Relaxed structures: P63/mmc Ru(10-11) on Pnma HfSi(210)

4 cells of Ru(10-11) on 1 of HfSi(210), with [1-210] along [001]; the film is strained by +4.6% and −3.3% in the plane and −0.3% along its normal. The learned potential PET-MAD placed the film on the substrate, for up to three pairs of terminations. DFT then relaxed up to 6 Å on each side of the interface, with the rest of the substrate held and the rest of the film rigid, and the same atoms of each slab alone.

The interface (Hf20Ru48Si20), relaxed in r2SCAN+rVV10:
88
Lattice="5.2181 0 0 0 10.1757 0 0 0 38.4" pbc="T T F"
Si 0.746 1.975 7.594
Si 1.861 7.062 7.594
Hf 1.977 4.423 8.011
Hf 0.631 9.511 8.008
Si 4.539 3.779 8.338
Si 3.287 8.866 8.336
Hf 3.273 1.397 8.474
Hf 4.551 6.487 8.475
Si 0.672 4.719 10.272
Si 1.933 9.806 10.271
Hf 0.642 2.029 10.396
Hf 1.966 7.115 10.398
Hf 3.24 4.082 10.914
Hf 4.585 9.172 10.911
Si 3.332 1.397 11.113
Si 4.494 6.486 11.114
Si 1.883 2.333 12.785
Si 0.726 7.421 12.785
Hf 0.654 4.73 12.946
Hf 1.955 9.818 12.946
Hf 4.564 1.721 13.456
Hf 3.263 6.809 13.456
Si 3.335 4.119 13.617
Si 4.492 9.207 13.617
Si 1.869 5.085 15.319
Si 0.741 10.173 15.319
Hf 1.967 2.407 15.484
Hf 0.642 7.495 15.484
Hf 4.552 4.497 15.999
Hf 3.276 9.584 15.999
Si 4.589 1.792 16.156
Si 3.238 6.88 16.157
Hf 1.928 5.08 17.994
Hf 0.682 10.168 17.994
Hf 3.305 2.197 18.41
Hf 4.524 7.284 18.41
Si 4.519 4.623 18.676
Si 3.309 9.711 18.676
Si 0.739 2.511 18.885
Si 1.872 7.599 18.884
Ru 1.942 0.771 20.425
Ru 4.591 0.788 20.426
Ru 0.668 5.859 20.425
Ru 3.238 5.875 20.426
Ru 1.989 3.55 20.669
Ru 0.622 8.638 20.669
Ru 4.567 3.501 20.771
Ru 3.262 8.589 20.771
Ru 0.669 1.953 22.399
Ru 3.256 1.954 22.429
Ru 1.941 7.041 22.399
Ru 4.573 7.041 22.429
Ru 0.658 4.676 22.771
Ru 3.267 4.686 22.761
Ru 1.953 9.764 22.771
Ru 4.562 9.774 22.761
Ru 1.964 3.17 24.473
Ru 4.564 3.153 24.479
Ru 3.265 8.241 24.479
Ru 0.647 8.258 24.473
Ru 0.654 0.824 24.798
Ru 3.26 0.818 24.8
Ru 1.957 5.912 24.798
Ru 4.569 5.906 24.8
Ru 0.653 4.365 26.496
Ru 3.262 4.365 26.496
Ru 1.958 9.453 26.496
Ru 4.567 9.453 26.496
Ru 1.957 2.031 26.816
Ru 4.566 2.031 26.816
Ru 0.653 7.119 26.816
Ru 3.262 7.119 26.816
Ru 0.653 0.487 28.569
Ru 3.262 0.487 28.569
Ru 1.958 5.575 28.569
Ru 4.567 5.575 28.569
Ru 0.652 3.246 28.869
Ru 3.261 3.246 28.869
Ru 1.957 8.333 28.869
Ru 4.566 8.333 28.869
Ru 1.958 1.629 30.534
Ru 4.567 1.629 30.534
Ru 0.653 6.717 30.534
Ru 3.263 6.717 30.534
Ru 1.958 4.415 30.809
Ru 4.567 4.415 30.809
Ru 0.653 9.503 30.809
Ru 3.262 9.503 30.809

The strained slab of P63/mmc Ru(10-11) alone (Ru48), relaxed in r2SCAN+rVV10:
48
Lattice="5.2181 0 0 0 10.1757 0 0 0 24" pbc="T T F"
Ru 1.959 0.736 6.852
Ru 4.568 0.736 6.852
Ru 0.654 5.824 6.852
Ru 3.264 5.824 6.852
Ru 1.959 3.524 7.139
Ru 4.568 3.524 7.139
Ru 0.655 8.612 7.139
Ru 3.264 8.611 7.139
Ru 0.654 1.917 8.767
Ru 3.264 1.917 8.767
Ru 1.959 7.005 8.767
Ru 4.568 7.005 8.767
Ru 0.654 4.678 9.079
Ru 3.264 4.678 9.079
Ru 1.959 9.766 9.079
Ru 4.568 9.766 9.079
Ru 1.959 3.154 10.827
Ru 4.568 3.154 10.827
Ru 0.654 8.242 10.827
Ru 3.264 8.242 10.827
Ru 0.654 0.811 11.169
Ru 3.264 0.811 11.169
Ru 1.959 5.899 11.169
Ru 4.568 5.899 11.169
Ru 0.655 4.353 12.847
Ru 3.264 4.353 12.847
Ru 1.959 9.441 12.847
Ru 4.568 9.441 12.847
Ru 1.959 2.019 13.167
Ru 4.568 2.019 13.167
Ru 0.654 7.107 13.167
Ru 3.263 7.107 13.167
Ru 0.655 0.475 14.919
Ru 3.264 0.475 14.919
Ru 1.959 5.563 14.919
Ru 4.568 5.563 14.919
Ru 0.654 3.234 15.22
Ru 3.263 3.234 15.22
Ru 1.958 8.322 15.22
Ru 4.567 8.322 15.22
Ru 1.959 1.617 16.885
Ru 4.568 1.617 16.885
Ru 0.655 6.705 16.885
Ru 3.264 6.705 16.885
Ru 1.959 4.403 17.16
Ru 4.568 4.403 17.16
Ru 0.654 9.491 17.16
Ru 3.263 9.491 17.16
